Relaxed structures: Ti6C3N2

In Ti6C3N2, every Ti atom was replaced by V, Zr or Nb. Each began in the structure of Ti6C3N2, and the atoms and the lattice relaxed within its symmetry.

Ti6C3N2 (C2/m), relaxed in vdW-DF2 (VASP):
{"group": "C2/m", "cell": {"a": 5.382, "b": 9.284, "c": 5.342, "beta": 109.65}, "sites": [["C", "2a", 0, 0, 0], ["C", "4g", 0, 0.3344, 0], ["N", "4h", 0, 0.1671, 0.5], ["Ti", "4i", 0.2363, 0, 0.7658], ["Ti", "8j", 0.2372, 0.1768, 0.2463]]}

Ti6C3N2 (C2/m), relaxed in r2SCAN+SOC (our DFT code):
{"group": "C2/m", "cell": {"a": 5.277, "b": 9.106, "c": 5.238, "beta": 109.65}, "sites": [["C", "2a", 0, 0, 0], ["C", "4g", 0, 0.3343, 0], ["N", "4h", 0, 0.167, 0.5], ["Ti", "4i", 0.236, 0, 0.7642], ["Ti", "8j", 0.2378, 0.1765, 0.2466]]}

V6C3N2 (C2/m), relaxed in PBEsol (our DFT code):
{"group": "C2/m", "cell": {"a": 5.014, "b": 8.716, "c": 4.987, "beta": 109.72}, "sites": [["C", "2a", 0, 0, 0], ["C", "4g", 0, 0.3375, 0], ["N", "4h", 0, 0.1655, 0.5], ["V", "4i", 0.2347, 0, 0.7689], ["V", "8j", 0.2367, 0.1778, 0.2429]]}

V6C3N2 (C2/m), relaxed in r2SCAN+SOC (our DFT code):
{"group": "C2/m", "cell": {"a": 5.047, "b": 8.773, "c": 5.018, "beta": 109.73}, "sites": [["C", "2a", 0, 0, 0], ["C", "4g", 0, 0.3372, 0], ["N", "4h", 0, 0.1655, 0.5], ["V", "4i", 0.2353, 0, 0.7715], ["V", "8j", 0.2357, 0.178, 0.2424]]}

Nb6C3N2 (C2/m), relaxed in PBEsol (our DFT code):
{"group": "C2/m", "cell": {"a": 5.412, "b": 9.412, "c": 5.378, "beta": 109.87}, "sites": [["C", "2a", 0, 0, 0], ["C", "4g", 0, 0.3353, 0], ["N", "4h", 0, 0.1645, 0.5], ["Nb", "4i", 0.2416, 0, 0.7653], ["Nb", "8j", 0.2424, 0.1731, 0.2423]]}

Nb6C3N2 (C2/m), relaxed in vdW-DF2 (VASP):
{"group": "C2/m", "cell": {"a": 5.566, "b": 9.682, "c": 5.526, "beta": 109.93}, "sites": [["C", "2a", 0, 0, 0], ["C", "4g", 0, 0.3351, 0], ["N", "4h", 0, 0.1644, 0.5], ["Nb", "4i", 0.2432, 0, 0.7674], ["Nb", "8j", 0.243, 0.1722, 0.2404]]}

Nb6C3N2 (C2/m), relaxed in r2SCAN+SOC (our DFT code):
{"group": "C2/m", "cell": {"a": 5.454, "b": 9.485, "c": 5.411, "beta": 109.95}, "sites": [["C", "2a", 0, 0, 0], ["C", "4g", 0, 0.335, 0], ["N", "4h", 0, 0.1645, 0.5], ["Nb", "4i", 0.2424, 0, 0.7668], ["Nb", "8j", 0.2426, 0.1726, 0.2411]]}

Nb6C3N2 (C2/m), relaxed in HSE06 (our DFT code):
{"group": "C2/m", "cell": {"a": 5.418, "b": 9.429, "c": 5.38, "beta": 110.02}, "sites": [["C", "2a", 0, 0, 0], ["C", "4g", 0, 0.3354, 0], ["N", "4h", 0, 0.1644, 0.5], ["Nb", "4i", 0.241, 0, 0.7671], ["Nb", "8j", 0.2426, 0.1729, 0.2406]]}

V6C3N2 (C2/m), held on the lattice of Ti6C3N2, relaxed in r2SCAN (our DFT code):
{"group": "C2/m", "cell": {"a": 5.277, "b": 9.106, "c": 5.239, "beta": 109.65}, "sites": [["C", "2a", 0, 0, 0], ["C", "4g", 0, 0.3397, 0], ["N", "4h", 0, 0.1684, 0.5], ["V", "4i", 0.2307, 0, 0.785], ["V", "8j", 0.2231, 0.1859, 0.2403]]}

V6C3N2 (C2/m), held on the lattice of Ti6C3N2, relaxed in PBEsol (our DFT code):
{"group": "C2/m", "cell": {"a": 5.238, "b": 9.038, "c": 5.2, "beta": 109.63}, "sites": [["C", "2a", 0, 0, 0], ["C", "4g", 0, 0.34, 0], ["N", "4h", 0, 0.1679, 0.5], ["V", "4i", 0.2292, 0, 0.7808], ["V", "8j", 0.2252, 0.1853, 0.2403]]}

V6C3N2 (C2/m), held on the lattice of Ti6C3N2, relaxed in r2SCAN+SOC (our DFT code):
{"group": "C2/m", "cell": {"a": 5.277, "b": 9.106, "c": 5.238, "beta": 109.65}, "sites": [["C", "2a", 0, 0, 0], ["C", "4g", 0, 0.3397, 0], ["N", "4h", 0, 0.1685, 0.5], ["V", "4i", 0.2307, 0, 0.7852], ["V", "8j", 0.2231, 0.186, 0.2404]]}
